Relaxed structures from a DFT study of Si in place of Ga at the 180° domain wall on (10-10) in wurtzite GaN

They can include metastable forms and reference structures, such as a clean host or a free molecule. Learned potentials proposed many of the starting structures, and made any amorphous part.

The defect with the wall at one place (Ga107N108Si, charge +1), relaxed in r2SCAN+rVV10:
216
Lattice="10.3488 0 0 0 9.5308 0 0.0003 1.5883 24.8542" pbc="T T T"
N 2.847 2.295 0.965
Ga 4.827 2.295 0.981
N 8.022 2.295 0.962
Ga 10.001 2.295 0.978
N 2.847 5.471 0.962
Ga 4.826 5.472 0.978
N 8.023 5.472 0.957
Ga 10.002 5.472 0.968
N 2.847 8.648 0.964
Ga 4.827 8.648 0.981
N 8.022 8.649 0.962
Ga 10.001 8.648 0.977
Ga 2.22 0.706 1.848
Ga 7.395 0.706 1.847
Ga 2.22 3.884 1.847
Ga 7.395 3.884 1.845
Ga 2.22 7.059 1.847
Ga 7.395 7.059 1.845
N 0.279 0.706 1.859
N 5.454 0.706 1.861
N 0.279 3.885 1.856
N 5.455 3.884 1.86
N 0.279 7.058 1.856
N 5.455 7.059 1.86
N 2.857 0.706 3.691
Ga 4.804 0.706 3.704
N 8.032 0.706 3.689
Ga 9.979 0.706 3.703
N 2.857 3.884 3.69
Ga 4.805 3.884 3.704
N 8.032 3.884 3.688
Ga 9.979 3.884 3.702
N 2.857 7.06 3.689
Ga 4.805 7.06 3.704
N 8.032 7.059 3.688
Ga 9.979 7.059 3.702
N 0.27 2.295 4.61
Ga 2.217 2.295 4.599
N 5.445 2.295 4.61
Ga 7.392 2.295 4.598
N 0.27 5.472 4.612
Ga 2.217 5.472 4.6
N 5.445 5.472 4.611
Ga 7.392 5.472 4.599
N 0.27 8.647 4.611
Ga 2.217 8.648 4.6
N 5.445 8.648 4.611
Ga 7.392 8.648 4.598
N 2.866 2.295 6.44
N 8.041 2.295 6.439
N 2.866 5.472 6.441
N 8.041 5.472 6.439
N 2.866 8.648 6.441
N 8.041 8.648 6.439
Ga 4.807 2.295 6.455
Ga 9.981 2.295 6.455
Ga 4.807 5.472 6.456
Ga 9.981 5.472 6.457
Ga 4.807 8.648 6.456
Ga 9.981 8.648 6.457
N 0.259 0.706 7.339
Ga 2.239 0.706 7.324
N 5.434 0.706 7.337
Ga 7.414 0.706 7.322
N 0.259 3.883 7.34
Ga 2.239 3.883 7.324
N 5.435 3.883 7.337
Ga 7.414 3.883 7.323
N 0.258 7.06 7.344
Ga 2.238 7.06 7.327
N 5.435 7.06 7.339
Ga 7.414 7.06 7.325
Ga 0.33 0.707 9.278
N 2.309 0.706 9.272
Ga 5.504 0.706 9.275
N 7.484 0.706 9.27
Ga 0.33 3.882 9.279
N 2.309 3.883 9.272
Ga 5.504 3.883 9.275
N 7.484 3.883 9.271
Ga 0.329 7.06 9.285
N 2.308 7.06 9.275
Ga 5.504 7.06 9.277
N 7.485 7.06 9.274
Ga 2.938 2.295 10.144
Ga 8.111 2.294 10.144
Ga 2.937 5.471 10.146
Ga 8.111 5.47 10.147
Ga 2.937 8.649 10.146
Ga 8.111 8.65 10.147
N 4.878 2.295 10.168
N 10.053 2.294 10.177
N 4.878 5.471 10.17
N 10.053 5.468 10.18
N 4.878 8.649 10.17
N 10.053 8.652 10.179
Ga 0.361 2.294 12.004
N 2.305 2.294 11.999
Ga 5.532 2.295 11.996
N 7.478 2.295 11.997
Ga 0.357 5.466 12.009
N 2.302 5.469 12.001
Ga 5.532 5.471 11.999
N 7.479 5.469 12.001
Ga 5.532 8.649 11.998
Ga 0.356 8.654 12.009
N 2.302 8.651 12.001
N 7.479 8.651 12.001
Ga 2.944 3.882 12.903
N 4.893 3.882 12.919
Ga 8.112 3.88 12.906
N 10.065 3.87 12.945
Ga 2.941 7.06 12.903
N 4.89 7.06 12.914
Ga 8.114 7.06 12.904
N 10.064 7.06 12.919
Ga 2.943 10.237 12.903
N 4.893 10.239 12.919
Ga 8.112 10.241 12.906
N 10.065 10.25 12.946
Ga 5.528 3.879 14.747
Ga 0.358 7.061 14.741
N 2.307 7.06 14.749
Ga 5.531 7.06 14.741
N 7.479 7.061 14.749
Ga 5.528 10.241 14.747
Ga 0.364 3.892 14.764
N 2.303 3.884 14.752
N 7.489 3.872 14.757
Ga 0.364 10.228 14.764
N 2.303 10.236 14.752
N 7.489 10.248 14.757
Ga 2.921 2.295 15.651
N 4.865 2.295 15.675
Ga 8.112 2.295 15.679
Ga 2.952 5.475 15.657
N 4.899 5.47 15.665
Ga 8.112 5.474 15.658
N 10.062 5.472 15.666
Ga 2.952 8.645 15.657
N 4.899 8.65 15.665
Ga 8.112 8.647 15.658
N 10.062 8.648 15.666
N 10.116 2.295 15.819
Si 0.354 2.295 17.495
N 2.14 2.295 17.496
Ga 5.515 2.294 17.496
N 7.46 2.295 17.496
Ga 0.364 5.471 17.479
N 2.303 5.472 17.494
Ga 5.53 5.467 17.497
N 7.492 5.462 17.502
N 2.303 8.648 17.494
Ga 0.364 8.652 17.48
Ga 5.529 8.653 17.497
N 7.492 8.658 17.502
N 10.117 3.753 18.332
N 10.117 10.367 18.332
Ga 2.92 3.89 18.415
N 4.865 3.874 18.405
Ga 8.114 3.867 18.402
Ga 2.95 7.06 18.414
N 4.899 7.06 18.408
Ga 8.113 7.06 18.416
N 10.068 7.06 18.404
Ga 2.92 10.232 18.415
N 4.865 10.245 18.405
Ga 8.113 10.254 18.403
Ga 0.362 3.863 20.248
N 2.302 3.879 20.242
Ga 5.525 3.881 20.246
N 7.486 3.88 20.228
Ga 0.361 7.06 20.245
N 2.307 7.06 20.241
N 7.478 7.06 20.242
N 2.302 10.241 20.242
Ga 5.525 10.239 20.246
N 7.486 10.24 20.228
Ga 5.528 7.06 20.252
Ga 0.362 10.257 20.25
N 10.065 5.458 21.127
N 10.065 8.661 21.127
Ga 2.953 2.294 21.165
N 4.896 2.295 21.159
Ga 8.113 2.295 21.161
N 10.06 2.295 21.157
Ga 2.948 5.472 21.16
N 4.893 5.468 21.156
Ga 8.116 5.471 21.153
Ga 2.948 8.647 21.16
Ga 8.116 8.649 21.154
N 4.893 8.652 21.156
Ga 0.351 2.294 23.015
N 2.291 2.294 22.988
Ga 5.524 2.295 23.015
N 7.465 2.295 22.986
Ga 0.349 5.467 22.998
N 2.289 5.47 22.984
Ga 5.524 5.47 23.011
N 7.466 5.469 22.981
N 2.289 8.649 22.984
Ga 5.524 8.649 23.011
Ga 0.349 8.652 22.998
N 7.466 8.651 22.981
Ga 2.917 3.884 23.884
N 4.896 3.883 23.885
Ga 8.09 3.883 23.881
N 10.069 3.884 23.879
Ga 2.915 7.06 23.88
N 4.895 7.06 23.881
Ga 8.088 7.06 23.875
N 10.068 7.06 23.864
Ga 2.917 10.236 23.883
N 4.896 10.236 23.885
Ga 8.09 10.236 23.881
N 10.069 10.235 23.879

The defect with the wall at one place (Ga107N108Si, charge +1), relaxed in r2SCAN+rVV10:
216
Lattice="10.3488 0 0 0 9.5308 0 0.0003 1.5883 24.8542" pbc="T T T"
N 2.859 2.294 0.978
Ga 4.84 2.294 0.981
N 8.036 2.294 0.979
Ga 10.015 2.294 0.989
N 2.86 5.471 0.975
Ga 4.84 5.471 0.979
N 8.036 5.471 0.976
Ga 10.014 5.471 0.982
N 2.86 8.648 0.975
Ga 4.84 8.648 0.979
N 8.036 8.648 0.976
Ga 10.014 8.647 0.983
Ga 2.233 7.059 1.848
Ga 7.407 7.059 1.849
N 0.291 0.702 1.884
Ga 2.233 0.705 1.851
N 5.466 0.705 1.874
Ga 7.408 0.705 1.851
N 0.291 3.886 1.883
Ga 2.233 3.884 1.851
N 5.466 3.883 1.874
Ga 7.408 3.883 1.851
N 0.291 7.059 1.881
N 5.466 7.059 1.872
N 2.865 0.703 3.706
Ga 4.812 0.705 3.703
N 8.043 0.703 3.705
Ga 9.988 0.7 3.713
N 2.865 3.885 3.705
Ga 4.812 3.883 3.703
N 8.043 3.885 3.705
Ga 9.988 3.888 3.713
N 2.866 7.059 3.701
Ga 4.812 7.059 3.701
N 8.039 7.059 3.703
Ga 9.983 7.059 3.708
N 0.28 2.294 4.624
Ga 2.231 2.294 4.609
N 5.454 2.294 4.618
Ga 7.403 2.294 4.607
N 0.28 5.484 4.65
Ga 2.232 5.474 4.611
N 5.451 5.472 4.623
Ga 7.401 5.471 4.607
N 0.28 8.635 4.65
Ga 2.233 8.644 4.611
N 5.451 8.646 4.624
Ga 7.401 8.647 4.607
Ga 4.814 2.294 6.445
Ga 9.986 2.295 6.445
N 2.865 2.294 6.454
N 8.038 2.294 6.454
N 2.856 5.482 6.461
Ga 4.816 5.475 6.451
N 8.041 5.47 6.457
Ga 9.98 5.462 6.468
N 2.856 8.637 6.461
Ga 4.816 8.644 6.451
N 8.041 8.649 6.457
Ga 9.98 8.657 6.468
N 0.282 0.706 7.371
Ga 2.232 0.708 7.362
N 5.445 0.704 7.369
Ga 7.392 0.709 7.361
N 0.282 3.882 7.371
Ga 2.232 3.881 7.362
N 5.446 3.884 7.369
Ga 7.393 3.879 7.362
Ga 2.231 7.06 7.383
N 5.479 7.059 7.379
Ga 7.423 7.06 7.357
N 0.228 7.06 7.523
N 2.853 0.696 9.206
Ga 4.814 0.701 9.201
N 8.041 0.705 9.198
Ga 9.98 0.704 9.184
N 2.853 3.892 9.206
Ga 4.815 3.887 9.201
N 8.041 3.882 9.199
Ga 9.981 3.886 9.184
N 2.884 7.06 9.2
Ga 4.828 7.059 9.2
N 8.204 7.06 9.2
Si 9.99 7.06 9.199
N 0.227 5.602 10.037
N 0.226 8.518 10.036
N 0.276 2.294 10.108
Ga 2.231 2.294 10.12
N 5.446 2.293 10.112
Ga 7.394 2.294 10.118
Ga 2.231 5.488 10.107
N 5.479 5.479 10.11
Ga 7.424 5.465 10.12
Ga 2.23 8.632 10.107
N 5.479 8.639 10.109
Ga 7.423 8.655 10.12
N 2.866 2.294 11.946
N 8.037 2.293 11.945
Ga 9.983 2.294 11.949
N 2.858 5.474 11.932
N 8.042 5.474 11.947
N 2.858 8.645 11.932
Ga 4.819 8.646 11.95
N 8.042 8.643 11.946
Ga 4.816 2.294 11.956
Ga 4.819 5.472 11.95
Ga 9.982 5.491 11.954
Ga 9.982 8.628 11.953
N 0.279 3.895 12.831
N 0.279 10.223 12.831
Ga 2.228 3.883 12.857
N 5.451 3.885 12.86
Ga 7.396 3.881 12.864
N 0.284 7.059 12.862
Ga 2.231 7.059 12.865
N 5.448 7.059 12.863
Ga 7.391 7.059 12.87
Ga 2.228 10.236 12.858
N 5.451 10.233 12.86
Ga 7.396 10.237 12.864
N 2.878 3.885 14.685
Ga 4.82 3.883 14.715
N 8.055 3.883 14.688
Ga 9.995 3.886 14.702
N 2.88 7.059 14.69
Ga 4.82 7.059 14.72
N 8.053 7.059 14.692
Ga 9.993 7.059 14.72
N 2.878 10.234 14.685
Ga 4.82 10.235 14.715
N 8.055 10.235 14.688
Ga 9.995 10.232 14.702
N 0.276 2.294 15.568
Ga 2.256 2.294 15.579
N 5.449 2.294 15.585
Ga 7.429 2.294 15.584
N 0.275 5.469 15.583
Ga 2.254 5.471 15.585
N 5.449 5.47 15.589
Ga 7.428 5.47 15.587
N 0.275 8.649 15.583
Ga 2.254 8.648 15.585
N 5.448 8.648 15.589
Ga 7.427 8.648 15.588
Ga 0.341 2.294 17.527
N 2.32 2.294 17.515
Ga 5.518 2.294 17.536
N 7.497 2.294 17.52
Ga 0.342 5.47 17.536
N 2.322 5.471 17.52
Ga 5.517 5.47 17.539
N 7.497 5.47 17.523
Ga 0.342 8.649 17.536
N 2.322 8.648 17.52
Ga 5.517 8.648 17.539
N 7.497 8.648 17.523
Ga 2.948 3.881 18.403
N 4.889 3.881 18.419
Ga 8.124 3.882 18.406
N 10.065 3.88 18.415
Ga 2.949 7.059 18.405
N 4.889 7.059 18.42
Ga 8.124 7.059 18.407
N 10.065 7.059 18.417
Ga 2.948 10.237 18.404
N 4.889 10.237 18.419
Ga 8.124 10.237 18.406
N 10.065 10.238 18.415
N 2.312 3.882 20.246
N 7.486 3.882 20.248
N 2.312 7.059 20.247
N 7.486 7.059 20.249
N 2.312 10.237 20.246
N 7.486 10.237 20.248
Ga 0.365 3.881 20.26
Ga 5.539 3.882 20.262
Ga 0.365 7.059 20.262
Ga 5.539 7.059 20.263
Ga 0.365 10.238 20.26
Ga 5.539 10.237 20.262
Ga 2.952 2.294 21.157
N 4.899 2.294 21.17
Ga 8.126 2.294 21.159
N 10.073 2.294 21.17
Ga 2.952 5.47 21.157
N 4.899 5.47 21.169
Ga 8.127 5.47 21.158
N 10.074 5.47 21.169
Ga 2.952 8.648 21.156
N 4.899 8.648 21.169
Ga 8.126 8.648 21.158
N 10.074 8.648 21.168
Ga 0.362 2.294 23.016
N 2.303 2.294 22.998
Ga 5.537 2.294 23.015
N 7.478 2.295 23
Ga 0.362 5.47 23.015
N 2.303 5.47 22.997
Ga 5.537 5.47 23.014
N 7.478 5.47 22.999
Ga 0.362 8.648 23.014
N 2.303 8.648 22.997
Ga 5.536 8.648 23.014
N 7.478 8.648 22.998
Ga 2.93 3.882 23.883
N 4.909 3.882 23.897
Ga 8.106 3.882 23.885
N 10.086 3.882 23.903
Ga 2.93 7.059 23.881
N 4.909 7.059 23.895
Ga 8.105 7.059 23.882
N 10.085 7.059 23.898
Ga 2.93 10.236 23.881
N 4.909 10.236 23.895
Ga 8.105 10.236 23.883
N 10.085 10.236 23.898

The defect with the wall at one place (Ga107N108Si, charge +1), relaxed in r2SCAN+rVV10:
216
Lattice="10.3488 0 0 0 9.5308 0 0.0003 1.5883 24.8542" pbc="T T T"
N 2.849 2.295 0.969
Ga 4.829 2.295 0.977
N 8.024 2.296 0.968
Ga 10.003 2.296 0.979
N 2.848 5.471 0.969
Ga 4.829 5.472 0.977
N 8.024 5.471 0.968
Ga 10.003 5.471 0.978
N 2.849 8.649 0.968
Ga 4.829 8.649 0.976
N 8.024 8.649 0.967
Ga 10.003 8.649 0.976
Ga 2.221 0.707 1.845
Ga 7.396 0.707 1.844
Ga 2.221 3.884 1.847
Ga 7.396 3.884 1.846
Ga 2.221 7.061 1.845
Ga 7.396 7.06 1.843
N 0.281 0.706 1.868
N 5.455 0.707 1.866
N 0.28 3.883 1.872
N 5.455 3.884 1.868
N 0.281 7.061 1.868
N 5.455 7.061 1.866
N 2.858 0.706 3.696
Ga 4.805 0.707 3.701
N 8.033 0.707 3.694
Ga 9.979 0.706 3.703
N 2.857 3.883 3.698
Ga 4.805 3.884 3.703
N 8.033 3.883 3.697
Ga 9.98 3.883 3.71
N 2.858 7.061 3.695
Ga 4.805 7.06 3.701
N 8.033 7.06 3.694
Ga 9.979 7.061 3.703
N 0.27 2.291 4.626
Ga 2.217 2.294 4.598
N 5.444 2.294 4.617
Ga 7.391 2.294 4.597
N 0.27 5.476 4.626
Ga 2.217 5.473 4.598
N 5.444 5.473 4.617
Ga 7.392 5.473 4.597
N 0.271 8.649 4.622
Ga 2.219 8.649 4.597
N 5.443 8.649 4.617
Ga 7.39 8.649 4.593
N 2.864 2.291 6.447
N 8.041 2.293 6.445
N 2.864 5.475 6.447
N 8.041 5.473 6.445
N 2.865 8.649 6.448
N 8.039 8.649 6.439
Ga 4.807 2.293 6.455
Ga 9.979 2.291 6.464
Ga 4.807 5.474 6.455
Ga 9.979 5.476 6.464
Ga 4.808 8.649 6.455
Ga 9.977 8.649 6.455
Ga 2.235 0.705 7.324
N 5.436 0.705 7.345
Ga 7.413 0.704 7.319
N 0.26 3.883 7.344
Ga 2.24 3.883 7.321
N 5.432 3.883 7.338
Ga 7.411 3.884 7.319
Ga 2.235 7.062 7.324
N 5.436 7.061 7.345
Ga 7.413 7.063 7.319
N 0.249 0.696 7.369
N 0.249 7.071 7.369
Ga 0.339 0.714 9.3
N 2.306 0.708 9.279
Ga 5.505 0.702 9.277
N 7.5 0.695 9.273
Ga 0.332 3.884 9.274
N 2.311 3.883 9.273
Ga 5.505 3.884 9.272
N 7.484 3.884 9.27
Ga 0.339 7.053 9.3
N 2.306 7.058 9.279
Ga 5.505 7.065 9.277
N 7.5 7.072 9.273
Ga 2.947 2.299 10.144
Ga 8.107 2.296 10.143
Ga 2.947 5.468 10.144
Ga 8.107 5.471 10.143
Ga 2.918 8.649 10.139
N 4.886 2.293 10.167
N 10.048 2.296 10.17
N 4.886 5.474 10.167
N 10.049 5.471 10.171
N 4.854 8.649 10.176
Ga 8.111 8.649 10.164
N 10.106 8.649 10.325
Ga 0.365 2.293 11.985
N 2.301 2.295 11.991
Ga 5.532 2.29 12.001
N 7.49 2.285 11.997
Ga 0.366 5.473 11.985
N 2.301 5.471 11.991
Ga 5.532 5.477 12.001
N 7.49 5.482 11.997
Si 0.357 8.649 12.001
N 2.139 8.649 11.996
Ga 5.519 8.649 11.999
N 7.46 8.649 11.99
N 10.116 7.189 12.831
N 10.116 10.107 12.831
Ga 2.947 3.883 12.91
N 4.896 3.884 12.905
Ga 8.109 3.884 12.91
N 10.066 3.883 12.902
Ga 2.918 7.053 12.912
N 4.863 7.069 12.902
Ga 8.112 7.076 12.898
Ga 2.918 10.243 12.912
N 4.863 10.228 12.902
Ga 8.111 10.221 12.898
Ga 0.362 3.883 14.742
N 2.308 3.883 14.739
Ga 5.53 3.883 14.747
N 7.479 3.883 14.739
Ga 0.365 7.08 14.747
N 2.303 7.064 14.74
Ga 5.528 7.062 14.741
N 7.487 7.063 14.724
Ga 0.365 10.217 14.747
N 2.303 10.233 14.739
Ga 5.527 10.236 14.741
N 7.487 10.235 14.725
N 10.065 2.282 15.624
N 10.065 5.485 15.624
Ga 2.945 2.296 15.663
N 4.893 2.292 15.652
Ga 8.112 2.295 15.657
Ga 2.945 5.471 15.663
N 4.893 5.475 15.652
Ga 8.112 5.473 15.657
Ga 2.95 8.649 15.669
N 4.896 8.649 15.655
Ga 8.109 8.649 15.665
N 10.06 8.649 15.654
Ga 0.352 2.291 17.485
N 2.3 2.293 17.485
Ga 5.528 2.294 17.497
N 7.478 2.293 17.484
Ga 0.352 5.476 17.485
N 2.301 5.473 17.486
Ga 5.527 5.473 17.497
N 7.478 5.474 17.484
Ga 0.354 8.649 17.502
N 2.302 8.649 17.489
Ga 5.527 8.649 17.502
N 7.476 8.649 17.488
Ga 2.938 3.883 18.41
N 4.888 3.883 18.404
Ga 8.113 3.883 18.407
N 10.063 3.883 18.388
Ga 2.94 7.059 18.414
N 4.888 7.06 18.408
Ga 8.113 7.06 18.413
N 10.062 7.059 18.402
Ga 2.94 10.238 18.414
N 4.888 10.238 18.408
Ga 8.113 10.238 18.413
N 10.062 10.239 18.402
Ga 0.348 3.884 20.241
N 2.298 3.883 20.238
Ga 5.523 3.884 20.249
N 7.474 3.883 20.237
Ga 0.349 7.059 20.249
N 2.298 7.06 20.241
N 7.473 7.06 20.241
Ga 0.349 10.238 20.249
N 2.299 10.237 20.242
N 7.473 10.237 20.241
Ga 5.523 7.06 20.252
Ga 5.523 10.237 20.252
Ga 2.94 2.296 21.156
N 4.886 2.296 21.161
Ga 8.115 2.296 21.155
N 10.061 2.297 21.156
Ga 2.94 5.471 21.156
N 4.886 5.471 21.161
Ga 8.115 5.471 21.155
N 10.061 5.47 21.157
Ga 2.941 8.649 21.157
N 4.886 8.649 21.162
Ga 8.115 8.649 21.157
N 10.061 8.649 21.158
Ga 0.348 2.296 23.007
N 2.289 2.295 22.99
Ga 5.522 2.296 23.009
N 7.464 2.296 22.989
Ga 0.348 5.471 23.007
N 2.289 5.471 22.99
Ga 5.522 5.471 23.009
N 7.464 5.471 22.989
Ga 0.348 8.649 23.008
N 2.289 8.649 22.991
Ga 5.522 8.649 23.01
N 7.464 8.649 22.99
Ga 2.916 3.883 23.879
N 4.896 3.884 23.889
Ga 8.091 3.884 23.879
N 10.071 3.884 23.889
Ga 2.916 7.06 23.879
N 4.896 7.06 23.888
Ga 8.091 7.06 23.878
N 10.071 7.059 23.888
Ga 2.916 10.238 23.878
N 4.896 10.238 23.888
Ga 8.091 10.237 23.878
N 10.071 10.238 23.887

The defect with the wall at one place (Ga107N108Si, charge +1), relaxed in r2SCAN+rVV10:
216
Lattice="10.3488 0 0 0 9.5308 0 0.0003 1.5883 24.8542" pbc="T T T"
N 2.85 2.296 0.97
Ga 4.83 2.295 0.976
N 8.025 2.295 0.968
Ga 10.005 2.296 0.979
N 2.85 5.471 0.97
Ga 4.831 5.472 0.976
N 8.025 5.471 0.968
Ga 10.005 5.471 0.978
N 2.85 8.649 0.969
Ga 4.83 8.649 0.976
N 8.025 8.649 0.967
Ga 10.005 8.649 0.976
Ga 2.224 0.707 1.847
Ga 7.399 0.707 1.845
Ga 2.224 3.883 1.849
Ga 7.399 3.884 1.847
Ga 2.224 7.06 1.847
Ga 7.398 7.06 1.845
N 0.283 0.706 1.869
N 5.457 0.707 1.865
N 0.282 3.883 1.874
N 5.458 3.883 1.866
N 0.283 7.061 1.869
N 5.457 7.06 1.865
N 2.859 0.706 3.697
Ga 4.806 0.706 3.698
N 8.034 0.706 3.694
Ga 9.98 0.706 3.703
N 2.859 3.883 3.701
Ga 4.806 3.884 3.699
N 8.035 3.883 3.697
Ga 9.981 3.883 3.709
N 2.859 7.061 3.697
Ga 4.806 7.06 3.698
N 8.034 7.06 3.694
Ga 9.98 7.061 3.702
N 0.273 2.29 4.627
Ga 2.223 2.293 4.607
N 5.447 2.295 4.614
Ga 7.398 2.295 4.603
N 0.272 5.476 4.627
Ga 2.222 5.474 4.607
N 5.447 5.472 4.614
Ga 7.398 5.472 4.603
N 0.272 8.649 4.624
Ga 2.223 8.649 4.605
N 5.446 8.649 4.614
Ga 7.396 8.649 4.6
Ga 4.809 2.295 6.444
N 8.034 2.293 6.449
Ga 4.808 5.471 6.444
N 8.034 5.473 6.449
Ga 4.808 8.649 6.444
N 8.03 8.648 6.447
N 2.856 2.291 6.456
Ga 9.983 2.289 6.459
N 2.856 5.475 6.456
Ga 9.983 5.478 6.459
N 2.857 8.648 6.453
Ga 9.978 8.648 6.452
Ga 7.387 0.706 7.346
Ga 7.39 3.883 7.347
Ga 7.387 7.06 7.346
N 0.268 0.691 7.403
Ga 2.215 0.703 7.355
N 5.44 0.706 7.368
N 0.271 3.883 7.372
Ga 2.216 3.883 7.351
N 5.444 3.883 7.365
N 0.267 7.075 7.403
Ga 2.214 7.063 7.354
N 5.44 7.06 7.368
N 2.854 0.697 9.213
Ga 4.805 0.708 9.202
N 8.039 0.701 9.193
Ga 9.968 0.71 9.232
N 2.87 3.883 9.196
Ga 4.813 3.883 9.203
N 8.04 3.883 9.192
Ga 9.978 3.883 9.203
N 2.854 7.069 9.213
Ga 4.805 7.058 9.202
N 8.038 7.064 9.193
Ga 9.968 7.056 9.233
N 0.26 2.295 10.092
Ga 2.242 2.3 10.077
N 5.435 2.293 10.089
Ga 7.412 2.295 10.07
N 0.26 5.47 10.092
Ga 2.242 5.466 10.077
N 5.435 5.473 10.089
Ga 7.412 5.471 10.07
Ga 2.24 8.648 10.087
N 5.417 8.648 10.086
Ga 7.394 8.648 10.061
N 0.217 8.648 10.251
Ga 0.335 2.289 12.019
N 2.305 2.294 12.025
Ga 5.508 2.29 12.026
N 7.503 2.284 12.017
Ga 0.335 5.476 12.018
N 2.305 5.472 12.025
Ga 5.508 5.477 12.026
N 7.503 5.483 12.017
Si 0.38 8.648 12.017
Ga 5.504 8.649 12.021
N 7.473 8.649 12.002
N 2.165 8.649 12.068
N 10.112 7.195 12.826
N 10.112 10.101 12.826
Ga 2.946 3.883 12.904
N 4.887 3.883 12.908
Ga 8.107 3.883 12.899
N 10.054 3.883 12.909
Ga 2.929 7.046 12.919
N 4.86 7.07 12.904
Ga 8.119 7.082 12.877
N 4.86 10.228 12.904
Ga 8.118 10.215 12.877
Ga 2.928 10.25 12.919
Ga 0.367 3.883 14.748
N 2.309 3.883 14.741
N 7.479 3.883 14.736
N 2.304 7.062 14.747
Ga 5.538 7.062 14.745
N 7.494 7.064 14.716
N 2.304 10.235 14.747
Ga 5.538 10.235 14.745
N 7.494 10.233 14.716
Ga 5.534 3.883 14.752
Ga 0.369 7.081 14.752
Ga 0.369 10.216 14.752
N 10.066 2.281 15.624
N 10.066 5.485 15.624
Ga 2.945 2.297 15.665
N 4.895 2.29 15.651
Ga 8.112 2.293 15.651
Ga 2.945 5.469 15.666
N 4.895 5.476 15.651
Ga 8.112 5.473 15.651
Ga 2.951 8.649 15.671
N 4.899 8.649 15.653
Ga 8.111 8.649 15.658
N 10.062 8.648 15.654
Ga 0.353 2.29 17.486
N 2.301 2.294 17.489
Ga 5.53 2.294 17.497
N 7.48 2.292 17.481
Ga 0.353 5.476 17.486
N 2.301 5.473 17.489
Ga 5.529 5.473 17.497
N 7.48 5.474 17.481
Ga 0.355 8.649 17.503
N 2.304 8.649 17.492
Ga 5.529 8.649 17.501
N 7.478 8.649 17.485
Ga 2.939 3.883 18.412
N 4.889 3.883 18.403
Ga 8.113 3.883 18.405
N 10.064 3.883 18.388
Ga 2.941 7.059 18.416
N 4.889 7.06 18.407
Ga 8.114 7.06 18.411
N 10.063 7.059 18.402
Ga 2.941 10.238 18.415
N 4.889 10.237 18.407
Ga 8.114 10.237 18.411
N 10.063 10.238 18.402
Ga 0.349 3.884 20.241
N 2.299 3.883 20.24
Ga 5.524 3.883 20.248
N 7.475 3.883 20.235
Ga 0.349 7.059 20.249
N 2.299 7.06 20.243
N 7.474 7.06 20.24
Ga 0.35 10.238 20.249
N 2.3 10.237 20.243
N 7.474 10.237 20.24
Ga 5.524 7.06 20.251
Ga 5.524 10.237 20.251
Ga 2.941 2.296 21.157
N 4.887 2.296 21.16
Ga 8.116 2.296 21.154
N 10.062 2.297 21.157
Ga 2.941 5.471 21.157
N 4.887 5.471 21.16
Ga 8.116 5.471 21.154
N 10.062 5.47 21.157
Ga 2.941 8.649 21.158
N 4.888 8.649 21.161
Ga 8.116 8.649 21.156
N 10.062 8.649 21.159
Ga 0.349 2.296 23.007
N 2.29 2.295 22.991
Ga 5.524 2.295 23.008
N 7.465 2.296 22.989
Ga 0.349 5.471 23.007
N 2.29 5.471 22.991
Ga 5.524 5.471 23.008
N 7.465 5.471 22.989
Ga 0.349 8.649 23.008
N 2.29 8.649 22.992
Ga 5.523 8.649 23.009
N 7.465 8.648 22.99
Ga 2.917 3.883 23.88
N 4.896 3.884 23.888
Ga 8.092 3.884 23.879
N 10.072 3.884 23.889
Ga 2.917 7.06 23.88
N 4.897 7.06 23.888
Ga 8.092 7.06 23.879
N 10.072 7.059 23.888
Ga 2.917 10.238 23.88
N 4.897 10.238 23.887
Ga 8.092 10.237 23.878
N 10.072 10.238 23.887
